Relaxed structures from a DFT study of amorphous Ir80B20; melt-quenched

They can include metastable forms, forms that only their symmetry keeps from distorting, and reference structures, such as a clean host or a free molecule. Many lattices were held, and may come from another functional. Learned potentials proposed many of the starting structures, and made any amorphous part.

A cell of the glass (28 B and 112 Ir atoms), relaxed in PBEsol with its volume free:
140
Lattice="12.248 0 0 0 12.248 0 0 0 12.248" pbc="T T T"
Ir 7.127 10.534 0.002
B 4.274 1.089 0.229
Ir 0.258 1.849 0.25
B 9.163 3.712 0.396
Ir 7.845 5.391 0.456
Ir 6.923 7.906 0.573
Ir 7.893 0.659 0.842
Ir 5.293 2.91 0.836
Ir 5.21 5.657 0.795
B 9.032 7.294 0.761
Ir 0.476 6.263 0.894
B 0.483 9.979 0.889
Ir 2.59 10.273 0.895
B 10.347 0.67 1.05
Ir 10.953 8.362 0.995
Ir 9.601 10.799 1.166
Ir 2.791 2.264 1.303
Ir 10.343 5.766 1.632
Ir 12.091 11.875 1.747
Ir 10.443 2.761 1.771
Ir 5.385 0.398 1.871
Ir 3.637 7.639 1.907
Ir 5.107 9.958 1.906
Ir 2.722 5.039 2.171
Ir 1.116 8.412 2.332
B 11.475 9.788 2.479
Ir 0.73 3.29 2.634
Ir 8.68 8.589 2.561
B 6.633 8.683 2.562
Ir 7.388 11.017 2.621
Ir 2.584 0.029 2.746
Ir 8.464 4.291 2.748
Ir 6.879 6.393 2.775
Ir 9.517 0.538 3.02
B 0.858 1.154 3.022
B 4.853 2.101 3.009
Ir 7.003 2.189 2.952
Ir 5.188 4.256 3.081
B 4.676 6.29 3.163
Ir 0.383 6.081 3.464
Ir 3.088 9.793 3.612
Ir 10.832 4.305 3.809
Ir 3.043 2.665 3.91
Ir 9.514 6.546 3.984
Ir 10.055 10.338 3.979
Ir 0.597 10.602 3.969
Ir 5.245 8.184 4.068
B 2.061 4.739 4.194
Ir 5.075 11.428 4.227
Ir 11.569 1.831 4.287
Ir 2.758 6.768 4.268
Ir 11.62 8.225 4.433
B 3.582 0.73 4.588
Ir 9.076 2.507 4.622
Ir 7.517 0.286 4.748
B 9.114 8.549 4.778
Ir 7.03 4.096 4.946
Ir 7.352 9.703 4.852
Ir 1.49 0.644 5.195
Ir 5.37 1.758 5.212
Ir 4.951 5.766 5.34
B 8.727 5.205 5.372
Ir 0.512 4.016 5.453
B 2.328 10.862 5.499
Ir 10.001 0.148 5.626
Ir 1.732 8.757 5.594
B 11.543 10.923 5.589
Ir 7.423 7.065 5.67
Ir 4.224 9.547 6.117
Ir 3.048 4.175 6.155
B 5.29 7.719 6.228
Ir 10.474 4.862 6.417
Ir 0.313 6.711 6.408
Ir 10.006 7.553 6.452
Ir 3.799 12.199 6.54
Ir 9.241 10.105 6.701
Ir 6.235 11.355 6.66
Ir 7.803 2.168 6.804
B 8.243 0.046 6.872
Ir 10.681 2.252 6.889
Ir 5.537 3.707 6.976
Ir 3.045 6.8 6.956
Ir 11.8 9.355 6.96
Ir 12.192 12.116 7.283
Ir 0.992 2.37 7.358
Ir 7.935 4.848 7.448
B 1.982 0.545 7.478
Ir 6.581 8.975 7.514
Ir 2.079 10.336 7.698
Ir 5.762 6.428 7.836
B 7.993 7.02 7.753
Ir 3.571 2.338 7.983
B 9.457 3.481 8.04
Ir 1.364 4.903 8.039
Ir 5.892 1.16 8.326
B 12.131 6.525 8.47
Ir 3.889 4.848 8.627
Ir 10.076 6.151 8.682
Ir 4.196 8.539 8.675
Ir 7.963 11.273 8.696
Ir 1.547 7.954 8.921
Ir 8.836 8.584 8.872
Ir 10.564 10.682 8.913
B 0.37 9.708 8.984
Ir 11.526 3.738 9.052
Ir 5.397 10.84 9.129
Ir 3.164 0.088 9.176
Ir 10.835 1.033 9.225
Ir 8.314 1.717 9.338
Ir 6.278 3.778 9.513
Ir 0.684 11.616 9.779
Ir 7.595 6.315 9.934
Ir 11.279 8.218 9.871
Ir 1.727 2.369 10.01
Ir 9.064 4.124 10.049
B 2.117 4.467 10.075
Ir 6.55 8.773 10.301
Ir 5.051 6.584 10.445
B 3.047 7.825 10.372
Ir 2.788 10.05 10.417
Ir 4.573 1.847 10.502
B 11.891 2.25 10.532
Ir 0.555 5.937 10.47
Ir 6.685 0.309 10.734
Ir 9.209 11.711 10.911
Ir 4.023 4.241 11.113
B 6.311 4.85 11.323
Ir 9.965 6.37 11.285
Ir 9.026 8.935 11.455
Ir 11.387 10.318 11.507
Ir 9.925 1.834 11.612
Ir 2.362 0.35 11.686
Ir 7.432 2.811 11.656
Ir 1.056 8.414 11.74
Ir 11.195 4.156 11.772
Ir 4.659 11.311 11.757
Ir 2.839 6.469 11.946
Ir 4.432 8.672 11.906
B 0.343 12.059 11.899
Ir 1.588 4.103 12.195

A cell of the glass (28 B and 112 Ir atoms), relaxed in PBEsol with its volume free:
140
Lattice="12.242 0 0 0 12.242 0 0 0 12.242" pbc="T T T"
Ir 10.902 6.231 0.104
B 1.667 11.264 0.124
B 2.592 8.046 0.169
Ir 6.845 1.288 0.292
Ir 5.879 5.76 0.275
Ir 9.234 9.154 0.299
Ir 0.921 4.786 0.412
Ir 11.905 9.606 0.428
Ir 6.744 10.195 0.401
Ir 4.678 8.315 0.674
B 4.896 0.581 0.835
B 8.805 1.822 0.77
Ir 3.284 6.057 0.809
Ir 2.712 0.683 0.977
Ir 3.074 3.445 1.043
Ir 8.705 11.741 1.018
Ir 0.88 7.308 1.326
B 10.778 7.976 1.251
B 10.676 11.211 1.333
Ir 5.632 3.282 1.543
Ir 10.94 4.038 1.544
Ir 7.253 7.824 1.582
Ir 2.019 9.675 1.594
Ir 4.392 10.877 1.567
Ir 10.595 1.296 1.704
Ir 8.861 5.582 1.699
Ir 0.421 11.754 1.837
Ir 0.774 2.343 1.9
B 6.878 4.893 1.915
Ir 8.361 3.018 2.456
Ir 4.608 1.096 2.845
B 2.806 2.24 2.8
Ir 5.212 6.173 2.789
Ir 10.602 9.532 2.785
Ir 11.087 6.614 2.865
Ir 7.677 10.204 2.889
Ir 7.299 0.655 2.984
Ir 1.58 5.258 3.003
Ir 3.003 7.672 2.992
Ir 5.336 8.868 3.159
B 12.222 3.794 3.365
Ir 9.679 11.881 3.533
Ir 3.967 3.914 3.612
Ir 1.987 0.378 3.674
B 9.256 5.823 3.777
Ir 0.73 8.755 3.76
B 6.712 7.343 3.868
Ir 8.797 7.875 3.864
Ir 3.125 10.243 3.883
Ir 7.324 5.158 4.026
Ir 5.567 11.268 4.05
Ir 11.635 1.544 4.079
Ir 10.222 3.939 4.059
Ir 6.271 2.757 4.166
B 3.531 5.858 4.253
Ir 12.111 11.11 4.465
Ir 1.716 2.805 4.576
B 12.212 6.873 4.641
Ir 8.694 1.937 4.836
Ir 2.025 6.965 5.337
Ir 4.903 7.255 5.298
Ir 7.017 9.211 5.293
Ir 9.853 9.854 5.344
Ir 0.209 4.82 5.389
Ir 10.26 6.286 5.516
Ir 7.827 11.738 5.523
Ir 4.14 2.288 5.693
Ir 3.077 12.022 5.884
Ir 10.305 0.184 6.001
Ir 2.85 4.582 6.113
Ir 5.54 4.777 6.075
Ir 1.822 9.648 6.144
Ir 4.558 9.857 6.1
Ir 8.601 4.209 6.24
Ir 7.548 6.738 6.184
Ir 11.801 8.196 6.235
Ir 0.71 0.947 6.347
Ir 10.796 2.757 6.348
Ir 5.507 0.188 6.402
B 3.346 8.138 6.547
Ir 6.748 2.432 6.772
Ir 11.772 10.631 7.132
Ir 0.852 3.384 7.536
Ir 8.257 9.977 7.522
B 11.246 1.136 7.733
B 4.568 2.823 7.665
Ir 10.79 4.961 7.738
Ir 1.169 6.069 7.707
Ir 9.75 7.562 7.726
Ir 6.018 8.285 7.736
B 6.147 5.98 7.761
Ir 3.978 6.509 7.833
Ir 2.793 1.596 7.902
Ir 7.441 0.24 8.078
Ir 1.926 11.391 8.136
B 8.123 3.373 8.228
B 10.194 9.593 8.189
Ir 8.124 5.522 8.47
Ir 0.695 8.715 8.523
Ir 3.417 9.121 8.494
Ir 5.455 10.837 8.467
Ir 9.928 11.947 8.596
Ir 3.092 4.131 8.652
Ir 5.911 3.947 8.837
Ir 9.941 2.444 8.898
Ir 5.19 1.199 9.036
B 2.208 7.309 9.097
Ir 0.499 1.256 9.221
B 11.338 10.479 9.306
B 7.283 10.382 9.411
Ir 7.924 8.327 9.532
B 3.676 11.035 9.508
Ir 11.61 6.502 9.661
B 9.447 6.828 9.773
Ir 12.038 3.786 9.91
Ir 6.024 6.499 9.872
Ir 7.513 2.121 10.001
Ir 10.575 8.781 10.271
B 9.54 0.896 10.367
Ir 9.704 4.756 10.371
Ir 1.685 5.573 10.38
Ir 0.793 10.848 10.435
Ir 2.802 0.411 10.474
Ir 5.582 9.09 10.481
Ir 3.685 7.285 10.586
Ir 7.889 11.845 10.728
Ir 2.077 2.953 10.88
Ir 4.204 4.647 10.927
B 6.105 3.496 10.985
Ir 1.052 8.095 10.978
Ir 10.463 11.332 11.211
Ir 5.261 11.767 11.205
Ir 3.178 9.994 11.352
Ir 4.53 2.114 11.541
Ir 10.2 2.513 11.555
Ir 8.242 6.606 11.627
B 7.324 8.492 11.619
Ir 0.291 0.932 11.845
B 12.2 3.001 12.069
Ir 7.864 3.845 12.09

A cell of the glass (28 B and 112 Ir atoms), relaxed in PBEsol with its volume free:
140
Lattice="12.2612 0 0 0 12.2612 0 0 0 12.2612" pbc="T T T"
Ir 4.093 11.09 0.004
Ir 11.337 3.663 0.132
Ir 9.322 5.302 0.33
Ir 0.227 8.635 0.253
Ir 5.82 9.21 0.351
B 3.776 0.932 0.545
Ir 1.553 1.134 0.643
Ir 7.564 7.347 0.589
Ir 8.617 9.787 0.668
Ir 6.698 4.775 0.838
Ir 8.938 2.766 0.992
Ir 3.84 5.047 1.043
Ir 10.174 7.739 0.98
Ir 6.355 2.134 1.13
Ir 1.452 6.438 1.067
Ir 9.078 0.091 1.281
Ir 6.371 11.642 1.491
B 12.114 2.282 1.638
Ir 1.352 3.766 1.605
Ir 11.559 0.257 1.794
B 5.259 6.511 1.765
Ir 3.666 2.526 1.945
B 1.139 11.554 1.903
B 5.238 3.839 2.113
Ir 11.442 5.516 2.092
B 8.87 6.512 2.148
Ir 1.867 9.603 2.079
Ir 3.202 12.039 2.315
Ir 4.488 9.773 2.465
Ir 3.414 7.305 2.569
B 8.411 10.831 2.623
Ir 7.079 9.109 2.754
Ir 9.008 4.526 2.881
Ir 12.233 7.952 2.854
Ir 6.935 6.318 3.028
Ir 7.971 1.542 3.13
Ir 9.846 9.326 3.062
Ir 10.626 2.273 3.264
B 0.189 3.44 3.315
Ir 5.391 1.148 3.356
Ir 12.091 10.532 3.547
Ir 6.58 3.701 3.641
Ir 1.514 5.72 3.601
Ir 1.114 0.686 3.723
B 3.283 1.315 3.855
Ir 4.152 4.888 3.87
Ir 9.858 11.972 3.887
Ir 9.936 6.842 4.006
Ir 2.179 3.197 4.147
Ir 7.092 11.543 4.131
B 8.311 8.092 4.187
B 5.594 9.961 4.301
Ir 5.27 7.828 4.364
Ir 11.135 4.561 4.558
B 3.297 6.704 4.641
Ir 2.938 9.162 4.555
B 0.845 8.88 4.692
Ir 4.12 11.515 4.712
Ir 8.855 3.151 5.109
B 10.177 1.518 5.248
Ir 12.21 6.96 5.29
Ir 6.834 1.473 5.538
Ir 0.076 2.377 5.512
B 11.347 10.442 5.548
Ir 1.509 11.135 5.526
Ir 7.427 6.537 5.649
Ir 7.225 9.194 5.591
Ir 9.908 8.923 5.757
Ir 2.667 1.276 5.923
Ir 1.146 4.753 6.123
Ir 6.466 4.112 6.163
Ir 3.697 3.763 6.342
Ir 4.768 6.131 6.291
Ir 8.735 11.308 6.319
Ir 11.253 0.138 6.352
B 8.581 4.839 6.393
Ir 2.27 7.363 6.398
Ir 10.043 6.357 6.628
Ir 6.024 11.306 6.562
Ir 4.603 8.771 6.828
Ir 0.227 9.072 6.82
Ir 10.596 3.774 7.035
B 6.483 7.783 7.145
Ir 3.499 11.399 7.244
Ir 4.889 1.648 7.379
Ir 8.95 1.721 7.371
B 6.93 0.721 7.55
Ir 0.681 1.572 7.91
Ir 0.25 6.522 7.888
Ir 7.719 9.556 8.082
Ir 10.593 10.567 8.145
Ir 0.977 11.206 8.077
Ir 2.789 5.53 8.174
B 10.379 0.499 8.324
B 2.629 0.781 8.306
Ir 7.992 4.212 8.307
Ir 7.973 6.852 8.32
Ir 2.54 9.117 8.373
B 5.664 9.828 8.365
Ir 5.308 4.101 8.486
Ir 10.394 8.036 8.574
Ir 0.611 4.073 8.69
Ir 2.947 2.835 8.805
Ir 5.222 6.834 8.835
Ir 8.325 11.977 8.985
Ir 5.462 11.868 9.068
Ir 6.939 2.041 9.213
Ir 10.327 5.3 9.23
Ir 10.755 2.44 9.285
Ir 2.946 11.524 9.841
B 3.756 1.227 9.937
B 11.861 7.406 9.879
Ir 11.728 12.245 9.902
Ir 0.075 9.533 10.014
Ir 1.677 7.218 10.07
Ir 4.6 9.434 10.179
Ir 6.931 8.278 10.285
Ir 9.173 9.726 10.27
B 11.748 4.336 10.438
Ir 7.113 5.609 10.443
B 2.286 9.286 10.443
Ir 3.882 5.018 10.486
Ir 0.737 2.226 10.625
Ir 8.825 3.522 10.732
Ir 9.257 7.166 10.772
B 1.482 0.346 10.874
Ir 5.83 3.448 11.102
Ir 6.884 10.969 11.107
Ir 5.365 0.889 11.323
Ir 8.057 1.105 11.344
Ir 1.429 4.695 11.288
Ir 3.292 2.673 11.511
B 8.978 11.472 11.502
Ir 11.599 6.271 11.593
B 2.907 6.419 11.72
Ir 10.639 1.277 11.796
Ir 5.161 6.847 11.887
Ir 1.467 10.786 11.931
Ir 10.994 10.818 12.002
Ir 3.059 8.464 12.219
